Relaxed structures: Fm-3m HfO2(110) on F-43m HoNiSb(110)

3 cells of HfO2(110) on 2 of HoNiSb(110), with [1-1-2] along [001]; the film is strained by +1.7% and +1.7% in the plane and −1.3% along its normal. The learned potential PET-MAD placed the film on the substrate, for up to three pairs of terminations. DFT then relaxed up to 6 Å on each side of the interface, with the rest of the substrate held and the rest of the film rigid, and the same atoms of each slab alone.

The interface (33 Hf, 20 Ho, 20 Ni, 66 O and 20 Sb atoms), relaxed in r2SCAN+rVV10:
159
Lattice="0 6.2729 0 -8.8712 0 0 0 0 53.76" pbc="T T F"
Sb -6.654 0.062 6.568
Sb -2.218 0.062 6.568
Ho -6.656 3.187 6.625
Ho -2.221 3.187 6.625
Ni -4.439 1.501 6.82
Ni -0.004 1.501 6.82
Sb -4.438 3.149 8.864
Sb -0.002 3.149 8.864
Ni -6.654 4.68 8.882
Ni -2.218 4.68 8.882
Ho -4.435 6.272 8.888
Ho 0 6.272 8.888
Sb -6.653 0 11.123
Sb -2.218 0 11.123
Ni -4.436 1.568 11.123
Ni 0 1.568 11.123
Ho -6.653 3.136 11.123
Ho -2.218 3.136 11.123
Ho -4.436 0 13.341
Ho 0 0 13.341
Sb -4.436 3.136 13.341
Sb 0 3.136 13.341
Ni -6.653 4.705 13.341
Ni -2.218 4.705 13.341
Sb -6.653 0 15.558
Sb -2.218 0 15.558
Ni -4.436 1.568 15.558
Ni 0 1.568 15.558
Ho -6.653 3.136 15.558
Ho -2.218 3.136 15.558
Ho -4.436 0 17.776
Ho 0 0 17.776
Sb -4.436 3.136 17.776
Sb 0 3.136 17.776
Ni -6.653 4.705 17.776
Ni -2.218 4.705 17.776
Sb -6.653 0 19.994
Sb -2.218 0 19.994
Ni -4.436 1.568 19.994
Ni 0 1.568 19.994
Ho -6.653 3.136 19.994
Ho -2.218 3.136 19.994
Sb -4.436 3.138 22.192
Sb -0.007 3.128 22.219
Ni -6.658 4.714 22.195
Ni -2.215 4.691 22.209
Ho -4.42 6.268 22.242
Ho -0.015 6.269 22.226
Ni -4.425 1.537 24.402
Ho -6.629 3.106 24.401
Ho -2.27 3.126 24.431
Sb -6.693 6.266 24.41
Sb -2.164 0.025 24.518
Ni -0.005 1.526 24.479
Sb -0.026 3.251 26.489
Ni -6.672 4.657 26.472
Ni -2.296 4.731 26.619
Ho -4.44 0.1 26.721
Sb -4.496 3.244 26.725
Ho -8.738 0.053 27.154
O -6.48 0.045 27.689
O -4.092 0.445 29.126
O -8.339 1.07 29.188
Hf -6.084 1.178 29.245
Hf -2.776 4.983 29.215
O -0.687 5.099 29.151
O -6.818 3.12 29.401
O -2.237 2.987 29.507
Hf -0.066 3.09 29.454
O -4.035 4.414 30.835
O -6.58 6.16 30.792
Hf -0.017 6.242 30.848
Hf -3.079 1.791 30.91
O -2.155 6.214 30.917
O -0.666 1.99 31.142
O -5.131 2.069 31.052
Hf -6.081 3.976 31.108
O -8.258 4.234 31.171
O -2.567 2.842 32.646
O -8.222 0.568 32.738
O -6.897 2.809 32.736
Hf -3.148 5.024 32.749
O -3.911 0.68 32.752
Hf -6.053 0.823 32.784
Hf -0.201 3.063 32.821
O -5.455 4.967 32.835
O -1.092 4.882 32.896
O -5.304 1.937 34.54
Hf -3.093 1.93 34.541
O -0.879 1.921 34.54
O -8.261 4.028 34.54
Hf -6.05 4.021 34.541
O -3.836 4.012 34.54
O -6.793 6.103 34.54
O -2.347 6.119 34.54
Hf -0.135 6.112 34.541
O -8.261 0.892 36.298
Hf -6.05 0.884 36.298
O -3.836 0.876 36.298
O -6.793 2.967 36.298
O -2.347 2.983 36.298
Hf -0.135 2.975 36.298
O -5.304 5.074 36.298
Hf -3.093 5.066 36.298
O -0.879 5.058 36.298
O -5.304 1.937 38.055
Hf -3.093 1.93 38.056
O -0.879 1.921 38.055
O -8.261 4.028 38.055
Hf -6.05 4.021 38.056
O -3.836 4.012 38.055
O -6.793 6.103 38.055
O -2.347 6.119 38.055
Hf -0.135 6.112 38.056
O -8.261 0.892 39.813
Hf -6.05 0.884 39.813
O -3.836 0.876 39.813
O -6.793 2.967 39.813
O -2.347 2.983 39.813
Hf -0.135 2.975 39.813
O -5.304 5.074 39.813
Hf -3.093 5.066 39.813
O -0.879 5.058 39.813
O -5.304 1.937 41.57
Hf -3.093 1.93 41.571
O -0.879 1.921 41.57
O -8.261 4.028 41.57
Hf -6.05 4.021 41.571
O -3.836 4.012 41.57
O -6.793 6.103 41.57
O -2.347 6.119 41.57
Hf -0.135 6.112 41.571
Hf -6.032 0.913 43.215
Hf -0.118 3.004 43.215
Hf -3.075 5.095 43.215
O -8.073 1.16 43.253
O -2.159 3.251 43.253
O -5.116 5.342 43.253
O -3.654 1.131 43.424
O -6.611 3.222 43.424
O -0.697 5.313 43.424
O -5.606 1.511 45.175
O -1.201 1.464 45.243
O -8.563 3.602 45.175
O -4.159 3.555 45.243
O -7.116 5.646 45.243
O -2.648 5.693 45.175
Hf -3.334 1.584 45.478
Hf -6.291 3.675 45.478
Hf -0.377 5.766 45.478
Hf -6.326 0.492 46.728
Hf -0.412 2.583 46.728
Hf -3.369 4.674 46.728
O -4.098 0.506 47.002
O -7.055 2.597 47.002
O -1.141 4.688 47.002
O -8.445 0.627 47.063
O -2.531 2.718 47.063
O -5.488 4.809 47.063

The strained slab of Fm-3m HfO2(110) alone (33 Hf and 66 O atoms), relaxed in r2SCAN+rVV10:
99
Lattice="0 6.2729 0 -8.8712 0 0 0 0 32" pbc="T T F"
O -3.642 1.143 7.012
O -6.599 3.234 7.012
O -0.685 5.326 7.012
O -7.992 1.265 7.068
O -2.077 3.356 7.068
O -5.035 5.447 7.068
Hf -5.767 1.275 7.343
Hf -8.724 3.366 7.343
Hf -2.81 5.457 7.343
Hf -8.76 0.178 8.586
Hf -2.846 2.269 8.586
Hf -5.803 4.36 8.586
O -2.03 0.287 8.836
O -4.987 2.378 8.836
O -7.944 4.469 8.835
O -6.5 0.238 8.88
O -0.586 2.329 8.88
O -3.543 4.42 8.88
O -8.431 0.643 10.643
O -2.517 2.734 10.643
O -5.474 4.825 10.643
O -4.017 0.615 10.803
Hf -6.063 0.859 10.831
O -6.974 2.706 10.803
Hf -0.149 2.95 10.831
O -1.06 4.797 10.802
Hf -3.106 5.041 10.831
O -5.298 1.94 12.484
Hf -3.087 1.932 12.485
O -0.873 1.923 12.484
O -8.255 4.03 12.484
Hf -6.043 4.023 12.485
O -3.83 4.014 12.484
O -6.787 6.105 12.484
O -2.341 6.121 12.484
Hf -0.129 6.114 12.485
O -8.255 0.894 14.242
Hf -6.043 0.887 14.242
O -3.83 0.878 14.242
O -6.787 2.969 14.242
O -2.341 2.985 14.242
Hf -0.129 2.978 14.242
O -5.298 5.076 14.242
Hf -3.087 5.068 14.242
O -0.873 5.06 14.242
O -5.298 1.94 15.999
Hf -3.087 1.932 16
O -0.873 1.923 15.999
O -8.255 4.03 15.999
Hf -6.043 4.023 16
O -3.83 4.014 15.999
O -6.787 6.105 15.999
O -2.341 6.121 15.999
Hf -0.129 6.114 16
O -8.255 0.894 17.757
Hf -6.043 0.887 17.757
O -3.83 0.878 17.757
O -6.787 2.969 17.757
O -2.341 2.985 17.757
Hf -0.129 2.978 17.757
O -5.298 5.076 17.757
Hf -3.087 5.068 17.757
O -0.873 5.06 17.757
O -5.298 1.94 19.514
Hf -3.087 1.932 19.515
O -0.873 1.923 19.514
O -8.255 4.03 19.514
Hf -6.043 4.023 19.515
O -3.83 4.014 19.514
O -6.787 6.105 19.514
O -2.341 6.121 19.514
Hf -0.129 6.114 19.515
Hf -6.026 0.915 21.159
O -8.067 1.162 21.197
Hf -0.112 3.006 21.159
O -2.152 3.253 21.197
Hf -3.069 5.097 21.159
O -5.11 5.344 21.197
O -3.648 1.133 21.368
O -6.605 3.224 21.368
O -0.691 5.315 21.368
O -5.599 1.513 23.119
O -8.557 3.604 23.119
O -2.642 5.695 23.119
O -1.195 1.466 23.187
O -4.152 3.557 23.187
O -7.11 5.648 23.187
Hf -3.328 1.586 23.422
Hf -6.285 3.677 23.422
Hf -0.371 5.768 23.422
Hf -6.32 0.494 24.672
Hf -0.406 2.585 24.672
Hf -3.363 4.676 24.672
O -4.092 0.508 24.946
O -7.049 2.599 24.946
O -1.135 4.69 24.946
O -8.439 0.629 25.007
O -2.525 2.72 25.007
O -5.482 4.811 25.007
